Relaxed structures: C2/c Ta6S(001) on P213 CoSi(110)

3 cells of Ta6S(001) on 4 of CoSi(110), with [1-10] along [1-11]; the film is strained by +0.9% and −3.9% in the plane and +1.7% along its normal. The learned potential PET-MAD placed the film on the substrate, for up to three pairs of terminations. DFT then relaxed up to 6 Å on each side of the interface, with the rest of the substrate held and the rest of the film rigid, and the same atoms of each slab alone.

The interface (64 Co, 12 S, 64 Si and 72 Ta atoms), relaxed in r2SCAN+rVV10:
212
Lattice="4.3759 6.1884 0 -13.1276 6.1884 0 0 0 38.4" pbc="T T F"
Si -10.477 6.063 6.609
Si -6.101 6.063 6.609
Si -1.725 6.063 6.609
Si 2.651 6.063 6.609
Si -7.012 3.649 7.167
Si -2.636 3.649 7.167
Si 1.74 3.649 7.167
Co -8.267 5.526 7.183
Co -3.891 5.526 7.183
Co 0.485 5.526 7.183
Si -7.012 9.838 7.167
Co -8.267 11.714 7.183
Co -4.862 3.165 7.826
Co -0.487 3.165 7.826
Co -9.238 9.353 7.826
Co -4.862 9.353 7.826
Co -2.63 1.526 7.997
Co -11.382 7.715 7.997
Co -7.006 7.715 7.997
Co -2.63 7.715 7.997
Si -0.402 1.011 8.502
Si -9.153 7.2 8.502
Si -4.778 7.2 8.502
Si -0.402 7.2 8.502
Co -10.476 5.308 8.744
Co -6.1 5.308 8.744
Co -1.724 5.308 8.744
Co 2.652 5.308 8.744
Si -8.342 4.651 9.255
Si -3.966 4.651 9.255
Si 0.41 4.651 9.255
Si -8.342 10.839 9.255
Si -6.157 3.07 9.619
Si -1.781 3.07 9.619
Si -10.533 9.258 9.619
Si -6.157 9.258 9.619
Co -3.91 2.43 10.215
Co 0.465 2.43 10.215
Si -11.351 6.781 10.191
Si -6.975 6.781 10.191
Si -2.599 6.781 10.191
Si 1.777 6.781 10.191
Co -8.286 8.618 10.215
Co -3.91 8.618 10.215
Co -9.218 6.191 10.864
Co -4.842 6.191 10.864
Co -0.466 6.191 10.864
Co 3.909 6.191 10.864
Co -7.025 4.641 11.111
Co -2.649 4.641 11.111
Co 1.726 4.641 11.111
Co -7.025 10.829 11.111
Co -1.724 2.203 11.75
Si -4.786 4.063 11.737
Si -0.41 4.063 11.737
Co -10.476 8.391 11.75
Co -6.1 8.391 11.75
Co -1.724 8.391 11.75
Si -9.161 10.252 11.737
Si -4.786 10.252 11.737
Si 0.41 1.547 12.314
Si -8.342 7.736 12.314
Si -3.966 7.736 12.314
Si 0.41 7.736 12.314
Si -10.53 6.188 12.702
Si -6.154 6.188 12.702
Si -1.778 6.188 12.702
Si 2.598 6.188 12.702
Si -6.99 3.669 13.326
Si -2.608 3.68 13.299
Si 1.772 3.671 13.296
Co -8.284 5.529 13.321
Co 0.456 5.536 13.312
Co -3.928 5.552 13.288
Si -6.964 9.855 13.29
Co -8.291 11.731 13.268
Co -4.871 3.102 13.922
Co -0.439 3.094 13.906
Co -9.203 9.268 13.898
Co -4.819 9.278 13.932
Co -2.643 1.548 14.159
Co -11.388 7.726 14.177
Co -7.023 7.723 14.183
Co -2.663 7.731 14.212
Si -0.398 0.969 14.84
Co -10.438 5.286 14.822
Co 2.657 5.28 14.823
Si -0.431 7.157 14.827
Co -6.156 5.324 14.929
Co -1.725 5.323 14.851
Si -9.141 7.134 14.852
Si -4.79 7.146 14.907
Si -4.043 4.681 15.364
Si -8.34 10.825 15.352
Si -8.372 4.64 15.526
Si 0.397 4.64 15.482
Si -1.724 3.141 15.734
Si -6.142 9.229 15.752
Si -10.507 9.276 15.773
Si -6.19 3.118 15.86
Co -3.893 2.463 16.239
Co -8.314 8.623 16.278
Co 0.499 2.431 16.361
Si 1.832 6.727 16.355
Si -11.28 6.79 16.355
Co -3.93 8.599 16.431
Si -7.022 6.705 16.628
Si -2.577 6.808 16.6
Co 3.946 6.149 17.039
Co -2.698 4.673 17.077
Co -0.395 6.167 17.13
Co -6.988 10.798 17.118
Co 1.776 4.595 17.285
Co -4.872 6.213 17.305
Co -9.196 6.318 17.259
Co -7.169 4.574 17.478
Co -1.589 2.196 17.745
Si -8.973 10.186 17.821
Si -4.593 4.014 17.93
Co -10.517 8.434 17.909
Co -6.334 8.465 17.868
Co -1.603 8.416 17.979
Si 0.676 7.776 18.222
Si -9.373 4.45 18.391
Si 0.608 2.885 18.626
Ta -11.908 6.239 18.884
Ta -4.238 8.141 18.911
Ta -1.695 4.145 19.104
Si 0.788 5.589 19.202
Si -8.838 8.129 19.258
Si -6.338 3.891 19.543
Ta -6.869 6.485 19.646
Ta 3.067 4.429 20.035
Ta -6.88 9.779 19.985
Ta -1.06 1.372 20.079
Ta -4.01 5.546 20.071
Ta -4.23 2.52 20.37
Ta -9.804 6.113 20.759
Ta -11.305 8.119 20.863
Ta -1.205 6.071 21.013
Ta -4.112 10.176 20.956
Ta 0.255 3.944 21.076
Ta -2.613 8.121 21.115
Ta 1.593 6.526 21.908
Ta -5.406 7.639 21.867
Ta -8.564 8.662 21.866
Ta -8.267 11.794 21.878
Ta -5.696 4.551 22.012
Ta -2.416 3.544 22.093
Ta 2.359 3.807 22.913
Ta -7.933 5.946 22.864
Ta -0.254 2.026 23.032
Ta -0.572 7.932 23.008
Ta -6.122 10.335 22.963
Ta -3.259 6.223 23.086
Ta -10.542 7.111 23.635
Ta -0.339 5.071 23.744
S 3.197 5.979 23.723
S -7.025 8.075 23.713
Ta -3.259 9.293 23.736
S -4.109 3.922 23.786
Ta -2.636 1.653 24.846
S 1.181 2.798 24.834
S -9.058 4.899 24.813
Ta -5.553 5.779 24.846
Ta -8.47 9.904 24.846
S -1.768 6.924 24.869
Ta 0.247 0.563 25.559
Ta -5.291 2.914 25.643
Ta -2.67 4.688 25.559
Ta 2.002 4.976 25.643
Ta -8.208 7.039 25.643
Ta -5.587 8.814 25.559
Ta -0.498 3.235 26.625
Ta -10.709 5.298 26.625
Ta -3.415 7.361 26.625
Ta -7.491 4.313 26.699
Ta -0.198 6.376 26.699
Ta -10.409 8.438 26.699
Ta -3.283 2.761 27.566
Ta -4.693 4.858 27.579
Ta -6.2 6.887 27.566
Ta 2.6 6.921 27.579
Ta -7.611 8.983 27.579
Ta -9.118 11.012 27.566
Ta -1.86 5.219 28.516
Ta -12.07 7.282 28.516
Ta -4.777 9.344 28.516
Ta 1.213 4.362 28.576
Ta -8.997 6.424 28.576
Ta -1.704 8.487 28.576
Ta -1.29 2.691 29.542
Ta -4.207 6.817 29.542
Ta -7.124 10.943 29.542
Ta -6.694 4.974 29.589
Ta 0.599 7.037 29.589
Ta -9.611 9.1 29.589
Ta -4.094 3.801 30.204
Ta 3.199 5.864 30.204
Ta -7.012 7.927 30.204
S 0.895 2.483 30.611
S -9.315 4.545 30.611
S -2.022 6.608 30.611
Ta -0.08 4.88 31.03
Ta -10.29 6.943 31.03
Ta -2.997 9.006 31.03
S -2.568 2.179 31.572
S -5.485 6.305 31.572
S -8.403 10.43 31.572
Ta 2.4 3.798 31.852
Ta -7.81 5.861 31.852
Ta -0.517 7.924 31.852

The strained slab of C2/c Ta6S(001) alone (12 S and 72 Ta atoms), relaxed in r2SCAN+rVV10:
84
Lattice="4.3759 6.1884 0 -13.1276 6.1884 0 0 0 25.6" pbc="T T F"
Ta -1.96 3.941 6.47
Ta -12.17 6.004 6.47
Ta -4.877 8.067 6.47
Ta -4.073 2.497 7.391
Ta 3.22 4.56 7.391
Ta -6.99 6.623 7.391
Ta -1.077 1.48 7.45
Ta -3.994 5.605 7.45
Ta -6.911 9.731 7.45
Ta -8.464 4.007 8.091
Ta -1.17 6.069 8.091
Ta -11.381 8.132 8.091
Ta 0.286 4.016 8.158
Ta -9.925 6.078 8.159
Ta -2.632 8.141 8.158
Ta -5.693 4.544 9.172
Ta 1.601 6.606 9.172
Ta -8.61 8.669 9.172
Ta -2.455 3.589 9.276
Ta -5.373 7.715 9.276
Ta -8.29 11.841 9.276
Ta 2.295 3.845 10.123
Ta -7.915 5.908 10.123
Ta -0.622 7.971 10.123
Ta -0.29 2.1 10.27
Ta -3.207 6.226 10.27
Ta -6.125 10.352 10.27
Ta -0.359 5.1 10.915
Ta -10.569 7.163 10.915
Ta -3.276 9.225 10.915
S -4.158 3.941 11.01
S 3.135 6.004 11.01
S -7.075 8.066 11.01
Ta -2.671 1.663 12.089
S 1.165 2.821 12.078
S -9.046 4.883 12.078
Ta -5.588 5.789 12.089
S -1.753 6.946 12.078
Ta -8.505 9.915 12.089
Ta 0.212 0.573 12.802
Ta -2.705 4.699 12.802
Ta -5.622 8.824 12.802
Ta -5.326 2.924 12.886
Ta 1.967 4.987 12.886
Ta -8.244 7.05 12.886
Ta -0.533 3.245 13.868
Ta -7.527 4.323 13.942
Ta -10.744 5.308 13.868
Ta -0.234 6.386 13.942
Ta -3.45 7.371 13.868
Ta -10.444 8.449 13.942
Ta -3.318 2.772 14.809
Ta -4.729 4.868 14.822
Ta -6.236 6.897 14.809
Ta 2.564 6.931 14.822
Ta -7.646 8.994 14.822
Ta -9.153 11.023 14.809
Ta 1.178 4.372 15.818
Ta -1.895 5.229 15.759
Ta -9.032 6.435 15.818
Ta -12.106 7.292 15.759
Ta -1.739 8.498 15.818
Ta -4.812 9.355 15.759
Ta -1.325 2.702 16.785
Ta -6.729 4.985 16.832
Ta -4.242 6.827 16.785
Ta 0.564 7.048 16.832
Ta -9.646 9.111 16.832
Ta -7.159 10.953 16.785
Ta -4.13 3.812 17.447
Ta 3.163 5.874 17.447
Ta -7.047 7.937 17.447
S 0.86 2.493 17.854
S -9.35 4.556 17.854
S -2.057 6.619 17.854
Ta -0.115 4.891 18.273
Ta -10.325 6.953 18.273
Ta -3.032 9.016 18.273
S -2.603 2.19 18.815
S -5.52 6.315 18.815
S -8.438 10.441 18.815
Ta 2.365 3.808 19.095
Ta -7.845 5.871 19.095
Ta -0.552 7.934 19.095

The interface (64 Co, 12 S, 64 Si and 72 Ta atoms), relaxed in r2SCAN+rVV10:
212
Lattice="4.3759 6.1884 0 -13.1276 6.1884 0 0 0 38.4" pbc="T T F"
Si -10.477 6.063 6.528
Si -6.101 6.063 6.528
Si -1.725 6.063 6.528
Si 2.651 6.063 6.528
Si -7.012 3.649 7.086
Si -2.636 3.649 7.086
Si 1.74 3.649 7.086
Co -8.267 5.526 7.102
Co -3.891 5.526 7.102
Co 0.485 5.526 7.102
Si -7.012 9.838 7.086
Co -8.267 11.714 7.102
Co -4.862 3.165 7.744
Co -0.487 3.165 7.744
Co -9.238 9.353 7.744
Co -4.862 9.353 7.744
Co -2.63 1.526 7.915
Co -11.382 7.715 7.915
Co -7.006 7.715 7.915
Co -2.63 7.715 7.915
Si -0.402 1.011 8.421
Si -9.153 7.2 8.421
Si -4.778 7.2 8.421
Si -0.402 7.2 8.421
Co -10.476 5.308 8.662
Co -6.1 5.308 8.662
Co -1.724 5.308 8.662
Co 2.652 5.308 8.662
Si -8.342 4.651 9.173
Si -3.966 4.651 9.173
Si 0.41 4.651 9.173
Si -8.342 10.839 9.173
Si -6.157 3.07 9.537
Si -1.781 3.07 9.537
Si -10.533 9.258 9.537
Si -6.157 9.258 9.537
Co -3.91 2.43 10.134
Co 0.465 2.43 10.134
Si -11.351 6.781 10.109
Si -6.975 6.781 10.109
Si -2.599 6.781 10.109
Si 1.777 6.781 10.109
Co -8.286 8.618 10.134
Co -3.91 8.618 10.134
Co -9.218 6.191 10.782
Co -4.842 6.191 10.782
Co -0.466 6.191 10.782
Co 3.909 6.191 10.782
Co -7.025 4.641 11.03
Co -2.649 4.641 11.03
Co 1.726 4.641 11.03
Co -7.025 10.829 11.03
Co -1.724 2.203 11.668
Si -4.786 4.063 11.656
Si -0.41 4.063 11.656
Co -10.476 8.391 11.668
Co -6.1 8.391 11.668
Co -1.724 8.391 11.668
Si -9.161 10.252 11.656
Si -4.786 10.252 11.656
Si 0.41 1.547 12.233
Si -8.342 7.736 12.233
Si -3.966 7.736 12.233
Si 0.41 7.736 12.233
Si -10.53 6.188 12.62
Si -6.154 6.188 12.62
Si -1.778 6.188 12.62
Si 2.598 6.188 12.62
Si -6.99 3.669 13.216
Si -2.602 3.67 13.203
Si 1.777 3.67 13.214
Co -8.302 5.537 13.221
Co -3.921 5.545 13.196
Co 0.467 5.541 13.199
Si -6.989 9.86 13.207
Co -8.292 11.739 13.218
Co -4.842 3.097 13.845
Co -0.437 3.101 13.837
Co -9.226 9.288 13.838
Co -4.837 9.277 13.835
Co -2.639 1.542 14.103
Co -11.403 7.733 14.124
Co -7.047 7.721 14.094
Co -2.662 7.725 14.103
Co -1.734 5.296 14.735
Si -0.413 7.158 14.714
Si -0.393 0.984 14.804
Co -10.5 5.292 14.779
Co -6.131 5.279 14.765
Co 2.667 5.309 14.789
Si -9.181 7.145 14.761
Si -4.804 7.145 14.775
Si -3.982 4.669 15.292
Si 0.458 4.668 15.322
Si -8.351 10.854 15.335
Si -8.361 4.631 15.369
Si -1.794 3.1 15.644
Si -6.182 9.275 15.638
Si -6.174 3.047 15.707
Si -10.536 9.313 15.738
Co -8.337 8.658 16.21
Co -3.904 2.427 16.256
Co 0.482 2.499 16.306
Si -7.02 6.676 16.35
Co -3.947 8.614 16.297
Si -11.32 6.78 16.388
Si -2.62 6.76 16.363
Si 1.856 6.75 16.381
Co -0.394 6.221 16.822
Co -9.169 6.2 16.988
Co -4.83 6.221 17.011
Co -2.703 4.628 17.104
Co 4.008 6.284 17.122
Co -7.086 10.761 17.203
Co -7.089 4.467 17.285
Co 1.683 4.66 17.354
Si -0.557 4.179 17.625
Co -6.199 8.344 17.641
Si -4.758 4.058 17.688
Co -1.681 2.244 17.75
Co -1.555 8.238 17.819
Si -9.203 10.349 17.833
Co -10.478 8.436 17.885
Si -4.943 10.309 17.934
Si 0.586 7.616 18.378
Si -8.343 8.124 18.428
Si 0.479 2.108 18.649
Ta -3.964 8.124 18.828
Ta -11.282 6.172 19.06
Ta -6.592 6.205 19.114
Si -6.102 3.529 19.521
S -1.997 6.622 19.472
S 1.343 4.834 19.672
Ta -1.563 0.942 19.83
Ta -4.024 5.298 19.866
S -8.985 6.155 19.926
Ta -6.635 9.462 19.956
S -2.441 3.364 20.723
S -5.304 7.45 20.835
Ta -10.326 8.473 20.844
S -8.329 11.432 20.787
Ta -0.098 6.444 21.02
Ta -7.926 4.241 21.057
Ta 0.007 3.433 21.447
Ta -2.898 7.562 21.614
Ta -4.765 3.198 21.729
Ta -7.744 7.354 21.66
Ta 2.534 5.224 21.77
Ta -10.389 5.517 21.786
Ta 0.5 0.869 22.619
Ta -2.482 1.659 22.687
Ta -2.293 4.942 22.681
Ta -5.422 5.75 22.692
Ta -8.325 9.879 22.728
Ta -5.301 9.062 22.777
Ta 1.94 3.304 23.615
Ta -0.931 7.463 23.65
Ta -6.833 3.304 23.679
Ta -8.243 5.416 23.705
Ta 0.475 5.351 23.67
Ta -9.755 7.434 23.673
Ta -0.832 2.796 24.54
Ta -4.017 3.804 24.59
Ta 3.257 5.849 24.626
Ta -3.744 6.921 24.558
Ta -6.677 11.047 24.602
Ta -6.96 7.926 24.651
Ta -1.556 5.522 25.597
Ta -11.767 7.585 25.597
Ta -4.473 9.648 25.597
Ta -6.227 5.235 25.683
Ta 1.066 7.298 25.683
Ta -9.144 9.36 25.683
S -2.389 3.363 26.41
Ta 1.104 4.263 26.393
Ta -9.106 6.326 26.393
S -5.307 7.489 26.41
Ta -1.813 8.389 26.393
S -8.224 11.615 26.41
S -7.695 4.476 27.455
S -0.402 6.539 27.455
S -10.612 8.602 27.455
Ta -0.967 1.492 27.56
Ta -3.884 5.617 27.56
Ta -6.801 9.743 27.56
Ta -3.801 2.587 28.239
Ta -6.719 6.713 28.239
Ta -9.636 10.839 28.239
Ta -1.216 4.364 28.324
Ta -11.427 6.427 28.324
Ta -4.134 8.49 28.324
Ta -6 4.071 29.192
Ta 1.293 6.134 29.192
Ta -8.917 8.197 29.192
Ta 0.98 2.928 29.323
Ta -9.23 4.991 29.323
Ta -1.937 7.054 29.323
Ta -0.322 0.392 30.328
Ta -3.24 4.518 30.328
Ta -6.157 8.643 30.328
Ta -1.809 2.43 30.36
Ta -4.726 6.556 30.36
Ta -7.644 10.681 30.36
Ta 2.702 4.066 31.013
Ta -0.31 5.024 31.03
Ta -7.508 6.129 31.013
Ta -10.52 7.086 31.03
Ta -0.215 8.192 31.013
Ta -3.227 9.149 31.03
Ta -5.518 4.43 31.98
Ta 1.775 6.493 31.98
Ta -8.436 8.556 31.98

The strained slab of C2/c Ta6S(001) alone (12 S and 72 Ta atoms), relaxed in r2SCAN+rVV10:
84
Lattice="4.3759 6.1884 0 -13.1276 6.1884 0 0 0 25.92" pbc="T T F"
Ta -6.547 6.659 6.552
Ta -3.955 8.282 6.627
S 1.309 5.774 6.693
S -2.14 6.646 6.676
S -8.954 6.333 7.1
Ta -1.511 1.241 7.505
Ta -4.237 5.424 7.484
Ta -6.437 9.465 7.539
S -8.949 9.947 7.488
Ta -12.411 6.022 7.552
S -2.535 3.475 8.039
Ta -7.599 4.358 8.299
Ta -0.274 6.395 8.435
S -5.354 7.382 8.419
Ta -10.589 8.329 8.437
Ta -0.077 3.363 8.976
Ta 2.516 5.181 8.954
Ta -2.923 7.542 9.025
Ta -4.876 3.139 9.052
Ta -10.29 5.477 9.072
Ta -7.758 7.318 9.063
Ta -8.303 9.948 10.045
Ta 0.474 0.796 10.094
Ta -2.565 1.655 10.073
Ta -2.37 4.907 10.115
Ta -5.425 5.705 10.178
Ta -5.279 9.105 10.152
Ta 1.941 3.309 10.999
Ta 0.448 5.329 11.026
Ta -8.239 5.399 11.049
Ta -6.853 3.286 11.054
Ta -9.776 7.413 11.072
Ta -0.963 7.443 11.075
Ta -0.864 2.801 11.938
Ta -4.065 3.775 12.018
Ta 3.21 5.81 12.001
Ta -3.753 6.913 11.993
Ta -6.993 7.927 12.047
Ta -6.692 11.046 11.975
Ta -1.582 5.508 12.988
Ta -11.792 7.571 12.988
Ta -4.499 9.634 12.988
Ta -6.253 5.22 13.074
Ta 1.041 7.283 13.074
Ta -9.17 9.346 13.074
S -2.415 3.349 13.801
Ta 1.079 4.249 13.784
Ta -9.132 6.312 13.784
S -5.332 7.474 13.801
Ta -1.838 8.375 13.784
S -8.249 11.6 13.801
S -7.721 4.462 14.846
S -0.427 6.525 14.846
S -10.638 8.587 14.846
Ta -0.992 1.477 14.951
Ta -3.91 5.603 14.951
Ta -6.827 9.729 14.951
Ta -3.827 2.573 15.63
Ta -6.744 6.698 15.63
Ta -9.661 10.824 15.63
Ta -1.242 4.35 15.715
Ta -11.452 6.412 15.715
Ta -4.159 8.475 15.715
Ta -6.025 4.056 16.583
Ta 1.268 6.119 16.583
Ta -8.943 8.182 16.583
Ta 0.955 2.914 16.714
Ta -9.255 4.977 16.714
Ta -1.962 7.04 16.714
Ta -0.348 0.377 17.72
Ta -3.265 4.503 17.72
Ta -6.182 8.629 17.72
Ta -1.835 2.416 17.751
Ta -4.752 6.541 17.751
Ta -7.669 10.667 17.751
Ta 2.677 4.052 18.404
Ta -0.335 5.009 18.421
Ta -7.534 6.114 18.404
Ta -10.546 7.072 18.421
Ta -0.241 8.177 18.404
Ta -3.253 9.135 18.421
Ta -5.544 4.415 19.371
Ta 1.749 6.478 19.371
Ta -8.461 8.541 19.371
